Relaxed structures: Fm-3m Co(111) on Im-3m Nb(110)

9 cells of Co(111) on 6 of Nb(110), with [1-32] along [001]; the film is strained by +1.1% and −4.7% in the plane and +2.0% along its normal. The learned potential PET-MAD placed the film on the substrate, for up to three pairs of terminations. DFT then relaxed up to 6 Å on each side of the interface, with the rest of the substrate held and the rest of the film rigid, and the same atoms of each slab alone.

The interface (Co54Nb30), relaxed in r2SCAN+rVV10:
84
Lattice="-3.8039 -5.3795 0 4.7548 -5.3795 0 0 0 35.84" pbc="T T F"
Nb -0.002 -8.073 7.061
Nb -0.953 -5.383 7.061
Nb 1.899 -5.383 7.061
Nb -1.904 -2.694 7.061
Nb 0.948 -2.694 7.061
Nb -0.002 -0.004 7.061
Nb 1.9 -9.416 9.286
Nb -1.904 -6.726 9.286
Nb 0.949 -6.726 9.286
Nb 3.802 -6.726 9.286
Nb -0.002 -4.036 9.286
Nb 2.851 -4.036 9.286
Nb 0 -8.069 11.633
Nb -0.951 -5.38 11.633
Nb 1.902 -5.38 11.633
Nb -1.902 -2.69 11.633
Nb 0.951 -2.69 11.633
Nb 0 0 11.633
Nb -1.895 -6.721 13.92
Nb 0.955 -6.718 13.903
Nb -2.843 -4.025 13.909
Nb 0.003 -4.029 13.92
Nb 2.856 -4.036 13.911
Nb -0.942 -1.341 13.903
Nb 0.053 -8.068 16.225
Nb 1.86 -5.415 16.237
Nb 4.725 -5.362 16.221
Nb -1.844 -2.642 16.234
Nb -0.989 -5.41 16.268
Nb 1.014 -2.643 16.277
Co 3.615 -6.426 18.435
Co 0.558 -9.392 18.51
Co -1.057 -7.561 18.536
Co 1.302 -7.029 18.457
Co -2.61 -5.838 18.526
Co 2.077 -4.497 18.538
Co -0.181 -5.199 18.61
Co -1.893 -3.544 18.557
Co 0.37 -2.85 18.638
Co 1.496 -8.38 20.544
Co 2.217 -5.984 20.505
Co 4.547 -5.403 20.509
Co -0.089 -6.61 20.572
Co -1.668 -4.818 20.596
Co 0.659 -4.185 20.636
Co 2.992 -3.582 20.587
Co -0.965 -2.401 20.578
Co 1.383 -1.818 20.583
Co 0.128 -7.977 22.603
Co 2.441 -7.373 22.589
Co -1.46 -6.184 22.605
Co 0.864 -5.588 22.603
Co 3.182 -4.993 22.581
Co -3.054 -4.392 22.585
Co -0.726 -3.784 22.609
Co 1.609 -3.187 22.617
Co 0.014 -1.395 22.593
Co 0.307 -9.345 24.64
Co -1.278 -7.552 24.64
Co 1.047 -6.955 24.64
Co 3.371 -6.357 24.64
Co -2.863 -5.759 24.64
Co -0.538 -5.161 24.64
Co 1.786 -4.564 24.64
Co -2.123 -3.368 24.64
Co 0.201 -2.771 24.64
Co 1.328 -8.349 26.703
Co -0.257 -6.556 26.703
Co 2.068 -5.958 26.703
Co 4.393 -5.361 26.703
Co -1.841 -4.763 26.703
Co 0.483 -4.165 26.703
Co 2.808 -3.567 26.703
Co -1.102 -2.372 26.703
Co 1.223 -1.774 26.703
Co 1.61 -9.744 28.765
Co 0.025 -7.951 28.765
Co 2.35 -7.353 28.765
Co -1.56 -6.158 28.765
Co 0.765 -5.56 28.765
Co 3.089 -4.962 28.765
Co -0.82 -3.767 28.765
Co 1.504 -3.169 28.765
Co -0.08 -1.376 28.765

The strained slab of Fm-3m Co(111) alone (Co54), relaxed in r2SCAN+rVV10:
54
Lattice="-3.8039 -5.3795 0 4.7548 -5.3795 0 0 0 24" pbc="T T F"
Co 0.57 -9.398 6.961
Co -1.015 -7.604 6.961
Co 1.309 -7.007 6.961
Co 3.634 -6.409 6.961
Co -2.6 -5.811 6.961
Co -0.276 -5.213 6.961
Co 2.049 -4.616 6.961
Co -1.861 -3.42 6.961
Co 0.464 -2.823 6.961
Co 1.55 -8.395 8.94
Co -0.035 -6.602 8.94
Co 2.289 -6.004 8.94
Co 4.614 -5.407 8.94
Co -1.62 -4.809 8.94
Co 0.704 -4.211 8.94
Co 3.029 -3.613 8.94
Co -0.881 -2.418 8.94
Co 1.444 -1.82 8.94
Co 0.213 -7.994 10.992
Co 2.538 -7.396 10.992
Co -1.372 -6.201 10.992
Co 0.953 -5.603 10.992
Co 3.277 -5.005 10.992
Co -2.957 -4.408 10.992
Co -0.632 -3.81 10.992
Co 1.692 -3.212 10.992
Co 0.107 -1.419 10.992
Co 0.473 -9.382 13.031
Co -1.112 -7.589 13.031
Co 1.212 -6.991 13.031
Co 3.537 -6.394 13.031
Co -2.697 -5.796 13.031
Co -0.373 -5.198 13.031
Co 1.952 -4.6 13.031
Co -1.958 -3.405 13.031
Co 0.367 -2.807 13.031
Co 1.494 -8.386 15.094
Co -0.091 -6.593 15.094
Co 2.234 -5.995 15.094
Co 4.558 -5.397 15.094
Co -1.676 -4.8 15.094
Co 0.649 -4.202 15.094
Co 2.973 -3.604 15.094
Co -0.936 -2.409 15.094
Co 1.388 -1.811 15.094
Co 0.191 -7.987 17.156
Co 2.515 -7.39 17.156
Co -1.394 -6.194 17.156
Co 0.93 -5.596 17.156
Co 3.255 -4.999 17.156
Co -2.979 -4.401 17.156
Co -0.654 -3.803 17.156
Co 1.67 -3.206 17.156
Co 0.085 -1.413 17.156
